Relaxed surfaces of Si4O7Te (P-3m1)

Miller indices refer to the conventional cell with roughly a = 21.6 Å, c = 5.1 Å. A slab's termination, or an adsorbate's site, needn't be the most stable one. Unless it was free, the lattice is the bulk crystal's, which may come from another functional.

A (10-10) slab (84 O, 48 Si and 12 Te atoms), relaxed in r2SCAN:
144
Lattice="10.1618 0 0 0 21.8282 0 0 0 33.1638" pbc="T T F"
Te 0.167 9.513 6.777
Te 0.167 12.315 6.777
O 5.39 10.914 8.248
Si 5.633 9.404 8.927
Si 5.633 12.424 8.927
Si 0.581 9.383 9.241
Si 0.581 12.445 9.241
O 7.101 9.309 9.598
O 7.101 12.519 9.598
O 2.025 8.781 9.658
O 0.581 10.914 9.714
O 2.025 13.048 9.658
O 9.571 8.691 10.125
O 4.606 9.065 10.149
O 4.606 12.763 10.149
O 9.571 13.137 10.125
Si 3.124 9.334 10.725
Si 3.124 12.494 10.725
Si 8.225 9.365 10.751
Si 8.225 12.463 10.751
O 2.961 10.914 11.009
O 8.432 10.914 11.193
O 7.793 8.511 12.041
O 7.793 13.317 12.041
O 2.913 8.536 12.092
O 2.913 13.292 12.092
Si 3.052 7.86 13.532
Si 8.07 7.87 13.488
Si 3.052 13.968 13.532
Si 8.07 13.959 13.488
O 9.593 7.339 13.57
O 9.593 14.49 13.57
O 7.057 6.634 13.726
O 1.952 6.688 13.689
O 4.532 7.243 13.675
O 4.532 14.585 13.675
O 1.952 15.14 13.689
O 7.057 15.194 13.726
Te 10.12 3.994 13.801
Te 10.12 17.834 13.801
Te 5.126 3.904 13.857
Te 5.126 17.925 13.857
Si 0.495 6.363 14.315
Si 0.495 15.465 14.315
Si 5.62 6.274 14.381
Si 5.62 15.555 14.381
O 7.825 8.994 14.626
O 7.825 12.834 14.626
O 2.809 8.991 14.662
O 2.809 12.837 14.662
O 0.509 6.686 15.905
O 0.509 15.142 15.905
O 3.135 2.356 16.048
O 5.648 6.581 15.973
O 5.648 15.247 15.973
O 3.135 19.472 16.048
O 8.187 2.411 16.05
Si 4.588 3.065 16.129
Si 9.626 3.152 16.08
Si 9.626 18.676 16.08
Si 4.588 18.764 16.129
O 8.187 19.417 16.05
Si 3.043 9.337 16.224
Si 8.072 9.35 16.186
Si 3.043 12.491 16.224
Si 8.072 12.478 16.186
O 7.811 10.914 16.414
O 0.555 2.03 16.501
O 2.885 10.914 16.45
O 0.555 19.799 16.501
O 5.651 1.918 16.564
O 9.592 8.996 16.6
O 9.592 12.832 16.6
O 5.651 19.91 16.564
O 2.196 0 16.713
O 4.526 8.884 16.663
O 4.526 12.944 16.663
O 7.431 0 16.75
Si 2.038 1.577 16.94
Si 2.038 20.251 16.94
Si 7.171 1.564 16.978
Si 0.493 7.85 17.035
Si 0.493 13.979 17.035
Si 7.171 20.264 16.978
Si 5.616 7.762 17.084
O 7.056 8.503 17.113
O 1.946 8.558 17.116
O 1.946 13.27 17.116
O 7.056 13.326 17.113
Si 5.616 14.066 17.084
O 9.595 4.333 17.191
O 9.595 17.495 17.191
O 4.572 4.228 17.259
O 4.572 17.6 17.259
O 2.271 1.923 18.502
O 7.418 1.92 18.538
O 2.271 19.905 18.502
O 7.418 19.908 18.538
Si 4.586 4.551 18.849
Si 9.623 4.64 18.783
Si 9.623 17.188 18.783
Si 4.586 17.277 18.849
Te 10.117 7.011 19.307
Te 10.117 14.818 19.307
O 8.186 4.28 19.438
Te 5.123 6.92 19.363
Te 5.123 14.908 19.363
O 8.186 17.548 19.438
O 0.549 3.671 19.489
O 3.129 4.226 19.474
O 3.129 17.602 19.474
O 0.549 18.157 19.489
Si 2.029 3.054 19.632
O 5.649 3.576 19.594
O 5.649 18.253 19.594
Si 2.029 18.774 19.632
Si 7.173 3.044 19.676
Si 7.173 18.784 19.676
O 2.168 2.378 21.072
O 7.45 2.403 21.123
O 2.168 19.45 21.072
O 7.45 19.425 21.123
O 6.811 0 21.971
O 2.12 0 22.155
Si 7.017 1.549 22.412
Si 1.957 1.58 22.439
Si 1.957 20.248 22.439
Si 7.017 20.279 22.412
O 0.474 1.849 23.015
O 5.672 2.223 23.038
O 5.672 19.605 23.038
O 0.474 19.979 23.015
O 4.5 0 23.45
O 3.055 2.133 23.506
O 3.055 19.695 23.506
O 8.141 1.605 23.566
O 8.141 20.223 23.566
Si 4.499 1.531 23.923
Si 4.499 20.297 23.923
Si 9.61 1.51 24.237
Si 9.61 20.319 24.237
O 9.852 0 24.916
Te 4.914 1.401 26.386
Te 4.914 20.427 26.386

A (10-10) slab (42 O, 24 Si and 6 Te atoms), relaxed in r2SCAN with the first 48 atoms held:
72
Lattice="5.0809 0 0 0 21.8282 0 0 0 31.7771" pbc="T T F"
O 2.708 8.416 11.989
O 2.708 13.412 11.989
Si 2.993 7.809 13.444
Si 2.993 14.02 13.444
O 4.49 7.205 13.486
O 4.49 14.623 13.486
O 1.934 6.629 13.751
O 1.934 15.199 13.751
Te 0 3.887 13.863
Te 0 17.941 13.863
Si 0.457 6.283 14.314
Si 0.457 15.545 14.314
O 2.839 8.982 14.547
O 2.839 12.846 14.547
O 0.367 6.658 15.889
O 0.367 15.17 15.889
Si 2.993 9.35 16.114
Si 2.993 12.478 16.114
O 3.147 2.419 16.181
Si 4.624 3.08 16.164
Si 4.624 18.748 16.164
O 3.147 19.409 16.181
O 2.708 10.914 16.316
O 0.591 1.902 16.547
O 0.591 19.927 16.547
O 4.49 9.012 16.616
O 4.49 12.816 16.616
O 2.373 0 16.848
Si 2.088 1.564 17.05
Si 0.457 7.834 17
O 1.934 8.495 16.982
O 1.934 13.333 16.982
Si 0.457 13.994 17
Si 2.088 20.264 17.05
O 4.714 4.256 17.275
O 4.714 17.572 17.275
O 2.242 1.932 18.617
O 2.242 19.896 18.617
Si 4.624 4.631 18.85
Si 4.624 17.197 18.85
Te 0 7.027 19.301
Te 0 14.802 19.301
O 3.147 4.285 19.413
O 3.147 17.543 19.413
Si 2.088 3.105 19.719
O 0.591 3.709 19.678
O 0.591 18.119 19.678
Si 2.088 18.723 19.719
Te 0.207 7.903 7.017
Te 0.207 13.925 7.017
O 0.231 10.914 8.589
Si 0.477 9.357 8.989
Si 0.477 12.471 8.989
O 1.97 9.185 9.585
O 1.97 12.644 9.585
O 4.515 8.972 10.176
O 4.515 12.856 10.176
Si 3.062 9.377 10.75
Si 3.062 12.452 10.75
O 3.065 10.914 11.259
O 2.37 2.535 21.195
O 2.37 19.294 21.195
O 2.215 0 21.804
Si 2.061 1.503 22.376
Si 2.061 20.325 22.376
O 0.547 1.713 22.921
O 0.547 20.115 22.921
O 3.101 1.713 23.602
O 3.101 20.116 23.602
Si 4.608 1.503 24.175
Si 4.608 20.326 24.175
O 4.791 0 24.881

A (20-21) slab (126 O, 72 Si and 18 Te atoms), relaxed in r2SCAN with the first 72 atoms held:
216
Lattice="21.8282 0 0 -10.9141 21.462 0 0 0 27.1516" pbc="T T F"
O 9.107 4.823 11.605
O 12.722 4.823 11.605
O 10.914 11.779 11.611
Si 9.35 11.736 11.958
Si 12.478 11.736 11.958
O 6.629 9.153 12.144
O 15.199 9.153 12.144
O -2.419 11.868 12.062
O 2.419 11.868 12.062
Si -4.631 14.918 12.099
Si 4.631 14.918 12.099
Te -7.027 15.531 12.289
Te 7.027 15.531 12.289
O 8.982 10.283 12.565
O 12.846 10.283 12.565
O -3.709 16.144 12.631
O 3.709 16.144 12.631
Si -1.541 19.275 12.647
Si 1.541 19.275 12.647
O -4.256 13.573 12.924
O 4.256 13.573 12.924
O 9.012 12.887 13.039
O 12.816 12.887 13.039
O 0 18.938 13.002
O -1.866 20.811 13.024
O 1.866 20.811 13.024
Si 9.363 4.251 13.103
Si 12.465 4.251 13.103
O 10.914 3.801 13.243
Si 7.809 9.384 13.222
Si 14.02 9.384 13.222
Si -3.08 12.552 13.371
Si 3.08 12.552 13.371
O -2.498 18.306 13.491
O 2.498 18.306 13.491
Te 7.775 2.406 13.576
Te 14.053 2.406 13.576
O 8.416 7.968 13.66
O 13.412 7.968 13.66
Si 7.834 13.722 13.78
Si 13.994 13.722 13.78
O 10.914 1.01 13.909
Si -3.105 16.889 13.93
Si 3.105 16.889 13.93
Si 9.363 0.56 14.049
Si 12.465 0.56 14.049
O 9.048 5.462 14.128
O 12.78 5.462 14.128
O 10.914 7.335 14.15
O -1.902 13.386 14.113
O 1.902 13.386 14.113
O 6.658 12.7 14.228
O 15.17 12.7 14.228
Si 9.373 6.998 14.505
Si 12.456 6.998 14.505
O 7.205 10.129 14.521
O 14.623 10.129 14.521
O -1.932 15.99 14.587
O 1.932 15.99 14.587
Te -3.887 10.742 14.863
Te 3.887 10.742 14.863
O -4.285 17.121 15.007
O 4.285 17.121 15.007
Si 6.283 11.356 15.052
Si 15.545 11.356 15.052
O 8.495 14.405 15.089
O 13.333 14.405 15.089
Si -1.564 14.537 15.194
Si 1.564 14.537 15.194
O 0 14.495 15.54
O -1.808 21.451 15.546
O 1.808 21.451 15.546
O 9.41 1.602 7.297
O 12.418 1.602 7.297
O 10.914 8.89 7.604
O 0 16.529 7.622
Te 6.961 12.963 7.716
Te 14.868 12.963 7.716
O 8.305 7.972 7.755
O 13.524 7.972 7.755
O -3.895 11.086 7.783
O 3.895 11.086 7.783
Si -1.556 16.916 8.028
Si 1.556 16.916 8.028
O -3.728 13.776 8.199
O 3.728 13.776 8.199
Si 9.48 8.973 8.334
Si 12.348 8.973 8.334
Si -4.665 12.442 8.373
Si 4.665 12.442 8.373
O 9.071 10.53 8.458
O 12.758 10.53 8.458
O -1.715 18.416 8.543
O 1.715 18.416 8.543
Si 9.473 1.784 8.839
Si 12.355 1.784 8.839
O -2.348 15.898 8.976
O 2.348 15.898 8.976
O 8.525 5.66 9.204
O 13.304 5.66 9.204
Si 8.24 7.222 9.24
Si 13.588 7.222 9.24
Si -3.473 10.653 9.337
Si 3.473 10.653 9.337
Si 7.871 11.256 9.286
Si 13.958 11.256 9.286
Te -3.193 21.447 9.281
Te 3.193 21.447 9.281
Si -3.056 14.522 9.477
Si 3.056 14.522 9.477
O 0 20.146 9.493
O 10.914 1.577 9.597
O 8.819 3.097 9.574
O 13.009 3.097 9.574
O -1.918 11.048 9.635
O 1.918 11.048 9.635
Si -1.54 19.656 9.607
Si 1.54 19.656 9.607
O 10.914 4.717 9.684
O 6.777 10.13 9.7
O 15.051 10.13 9.7
O 9.45 8.208 9.807
O 12.378 8.208 9.807
O -4.446 11.885 9.936
O 4.446 11.885 9.936
Si 9.35 4.539 10.025
Si 12.478 4.539 10.025
O 6.896 7.497 10.085
O 14.932 7.497 10.085
O -1.881 13.657 10.166
O 1.881 13.657 10.166
Te -3.818 8.434 10.279
Te 3.818 8.434 10.279
O -4.238 14.829 10.527
O 4.238 14.829 10.527
Si 6.235 8.889 10.599
Si 15.593 8.889 10.599
O 8.489 11.968 10.602
O 13.34 11.968 10.602
Si -1.55 12.177 10.74
Si 1.55 12.177 10.74
O 0 12.1 11.105
O -1.792 19.004 11.072
O 1.792 19.004 11.072
O 10.914 14.173 16.046
O 9.122 7.269 16.079
O 12.706 7.269 16.079
Si 9.364 14.097 16.411
Si 12.464 14.097 16.411
O -2.425 14.305 16.55
O 2.425 14.305 16.55
O 6.676 11.444 16.624
O 15.152 11.444 16.624
Si -4.679 17.384 16.553
Si 4.679 17.384 16.553
Te -7.096 17.839 16.873
Te 7.096 17.839 16.873
O 9.034 12.616 16.985
O 12.795 12.616 16.985
Si 9.35 0.272 17.126
Si 12.478 0.272 17.126
O -4.018 18.777 17.066
O 4.018 18.777 17.066
O -6.468 14.389 17.215
O 6.468 14.389 17.215
O -1.464 18.065 17.345
O 1.464 18.065 17.345
O 10.914 0.094 17.468
Si 9.375 6.617 17.545
Si 12.454 6.617 17.545
O 8.996 15.226 17.517
O 12.833 15.226 17.517
O -4.137 16.143 17.452
O 4.137 16.143 17.452
O 8.819 1.715 17.578
O 13.009 1.715 17.578
O 10.914 3.234 17.554
O 10.914 6.127 17.659
Si 7.858 11.751 17.675
Si 13.97 11.751 17.675
Si -7.442 15.62 17.815
Si 7.442 15.62 17.815
Te 7.721 4.826 17.87
Te 14.107 4.826 17.87
Si -3.044 15.017 17.865
Si 3.044 15.017 17.865
Si -2.674 19.051 17.912
Si 2.674 19.051 17.912
O -2.389 20.613 17.947
O 2.389 20.613 17.947
O 8.566 10.375 18.175
O 13.263 10.375 18.175
Si 9.473 3.028 18.312
Si 12.355 3.028 18.312
O 9.199 7.857 18.609
O 12.629 7.857 18.609
O -1.843 15.744 18.694
O 1.843 15.744 18.694
Si -6.249 13.832 18.779
Si 6.249 13.832 18.779
Si -1.434 17.3 18.818
Si 1.434 17.3 18.818
O 7.186 12.498 18.953
O 14.642 12.498 18.953
Si 9.358 9.357 19.123
Si 12.47 9.357 19.123
Te -3.953 13.31 19.436
Te 3.953 13.31 19.436
O -7.019 15.187 19.369
O 7.019 15.187 19.369
O -2.61 18.302 19.397
O 2.61 18.302 19.397
O 10.914 9.744 19.53
O 0 17.383 19.548
O 9.41 3.21 19.855
O 12.418 3.21 19.855

A (20-21) slab (126 O, 72 Si and 18 Te atoms), relaxed in r2SCAN with the first 72 atoms held:
216
Lattice="21.8282 0 0 -10.9141 21.462 0 0 0 27.1516" pbc="T T F"
O 9.107 4.823 11.605
O 12.722 4.823 11.605
O 10.914 11.779 11.611
Si 9.35 11.736 11.958
Si 12.478 11.736 11.958
O 6.629 9.153 12.144
O 15.199 9.153 12.144
O -2.419 11.868 12.062
O 2.419 11.868 12.062
Si -4.631 14.918 12.099
Si 4.631 14.918 12.099
Te -7.027 15.531 12.289
Te 7.027 15.531 12.289
O 8.982 10.283 12.565
O 12.846 10.283 12.565
O -3.709 16.144 12.631
O 3.709 16.144 12.631
Si -1.541 19.275 12.647
Si 1.541 19.275 12.647
O -4.256 13.573 12.924
O 4.256 13.573 12.924
O 9.012 12.887 13.039
O 12.816 12.887 13.039
O 0 18.938 13.002
O -1.866 20.811 13.024
O 1.866 20.811 13.024
Si 9.363 4.251 13.103
Si 12.465 4.251 13.103
O 10.914 3.801 13.243
Si 7.809 9.384 13.222
Si 14.02 9.384 13.222
Si -3.08 12.552 13.371
Si 3.08 12.552 13.371
O -2.498 18.306 13.491
O 2.498 18.306 13.491
Te 7.775 2.406 13.576
Te 14.053 2.406 13.576
O 8.416 7.968 13.66
O 13.412 7.968 13.66
Si 7.834 13.722 13.78
Si 13.994 13.722 13.78
O 10.914 1.01 13.909
Si -3.105 16.889 13.93
Si 3.105 16.889 13.93
Si 9.363 0.56 14.049
Si 12.465 0.56 14.049
O 9.048 5.462 14.128
O 12.78 5.462 14.128
O 10.914 7.335 14.15
O -1.902 13.386 14.113
O 1.902 13.386 14.113
O 6.658 12.7 14.228
O 15.17 12.7 14.228
Si 9.373 6.998 14.505
Si 12.456 6.998 14.505
O 7.205 10.129 14.521
O 14.623 10.129 14.521
O -1.932 15.99 14.587
O 1.932 15.99 14.587
Te -3.887 10.742 14.863
Te 3.887 10.742 14.863
O -4.285 17.121 15.007
O 4.285 17.121 15.007
Si 6.283 11.356 15.052
Si 15.545 11.356 15.052
O 8.495 14.405 15.089
O 13.333 14.405 15.089
Si -1.564 14.537 15.194
Si 1.564 14.537 15.194
O 0 14.495 15.54
O -1.808 21.451 15.546
O 1.808 21.451 15.546
O 8.89 2.002 7.071
O 12.938 2.002 7.071
O 10.914 8.845 7.619
Te 6.973 12.924 7.699
Te 14.855 12.924 7.699
O 0 16.473 7.652
O 8.295 7.947 7.763
O 13.533 7.947 7.763
O -3.897 11.066 7.786
O 3.897 11.066 7.786
Si -1.539 16.903 8.063
Si 1.539 16.903 8.063
O -3.747 13.758 8.194
O 3.747 13.758 8.194
Si 9.48 8.932 8.349
Si 12.348 8.932 8.349
Si -4.677 12.417 8.369
Si 4.677 12.417 8.369
Si 9.371 1.896 8.538
Si 12.457 1.896 8.538
O 9.084 10.493 8.481
O 12.744 10.493 8.481
O -1.661 18.401 8.562
O 1.661 18.401 8.562
O 10.914 1.543 8.92
O -2.378 15.885 8.955
O 2.378 15.885 8.955
Te -3.159 21.441 9.115
Te 3.159 21.441 9.115
O 8.484 5.62 9.205
O 13.345 5.62 9.205
Si 8.222 7.187 9.243
Si 13.606 7.187 9.243
Si -3.472 10.641 9.342
Si 3.472 10.641 9.342
Si 7.879 11.232 9.289
Si 13.949 11.232 9.289
Si -3.075 14.504 9.47
Si 3.075 14.504 9.47
O 0 20.169 9.538
O 8.927 3.058 9.615
O 12.902 3.058 9.615
O -1.919 11.043 9.637
O 1.919 11.043 9.637
Si -1.538 19.674 9.611
Si 1.538 19.674 9.611
O 10.914 4.806 9.681
O 6.776 10.115 9.7
O 15.052 10.115 9.7
O 9.443 8.158 9.816
O 12.385 8.158 9.816
O -4.449 11.874 9.936
O 4.449 11.874 9.936
Si 9.363 4.539 10.027
Si 12.465 4.539 10.027
O 6.882 7.48 10.091
O 14.946 7.48 10.091
O -1.889 13.653 10.156
O 1.889 13.653 10.156
Te -3.811 8.426 10.292
Te 3.811 8.426 10.292
O -4.245 14.825 10.526
O 4.245 14.825 10.526
Si 6.232 8.877 10.602
Si 15.596 8.877 10.602
O 8.487 11.96 10.601
O 13.341 11.96 10.601
Si -1.552 12.175 10.738
Si 1.552 12.175 10.738
O 0 12.11 11.1
O -1.813 19.019 11.072
O 1.813 19.019 11.072
O 9.101 7.254 16.079
O 12.727 7.254 16.079
O 10.914 14.163 16.051
Si 9.362 14.098 16.413
Si 12.466 14.098 16.413
Si -4.682 17.397 16.55
Si 4.682 17.397 16.55
O 6.669 11.449 16.626
O 15.159 11.449 16.626
O -2.427 14.313 16.55
O 2.427 14.313 16.55
Te -7.103 17.847 16.859
Te 7.103 17.847 16.859
O 9.025 12.621 16.996
O 12.803 12.621 16.996
Si 9.363 0.273 17.124
Si 12.465 0.273 17.124
O -4.032 18.793 17.06
O 4.032 18.793 17.06
O -6.465 14.399 17.216
O 6.465 14.399 17.216
O -1.471 18.115 17.336
O 1.471 18.115 17.336
O 10.914 0.005 17.471
O 8.927 1.753 17.537
O 12.902 1.753 17.537
Si 9.376 6.6 17.541
Si 12.452 6.6 17.541
O 8.996 15.23 17.515
O 12.833 15.23 17.515
O -4.138 16.158 17.451
O 4.138 16.158 17.451
O 10.914 6.104 17.614
Si 7.839 11.77 17.682
Si 13.989 11.77 17.682
Si -7.442 15.632 17.81
Si 7.442 15.632 17.81
Si -3.035 15.041 17.863
Si 3.035 15.041 17.863
Si -2.692 19.086 17.909
Si 2.692 19.086 17.909
O -2.43 20.653 17.947
O 2.43 20.653 17.947
Te 7.755 4.833 18.037
Te 14.073 4.833 18.037
O 10.914 3.268 18.231
O 8.536 10.389 18.197
O 13.292 10.389 18.197
Si 9.371 2.915 18.613
Si 12.457 2.915 18.613
O 9.253 7.872 18.589
O 12.575 7.872 18.589
O -1.83 15.78 18.671
O 1.83 15.78 18.671
Si -6.237 13.856 18.783
Si 6.237 13.856 18.783
Si -1.434 17.341 18.803
Si 1.434 17.341 18.803
O 7.167 12.515 18.958
O 14.662 12.515 18.958
Si 9.375 9.371 19.089
Si 12.453 9.371 19.089
O -7.017 15.208 19.366
O 7.017 15.208 19.366
O -2.619 18.327 19.389
O 2.619 18.327 19.389
O 10.914 9.8 19.499
Te -3.941 13.349 19.453
Te 3.941 13.349 19.453
O 0 17.428 19.532
O 8.89 2.81 20.081
O 12.938 2.81 20.081
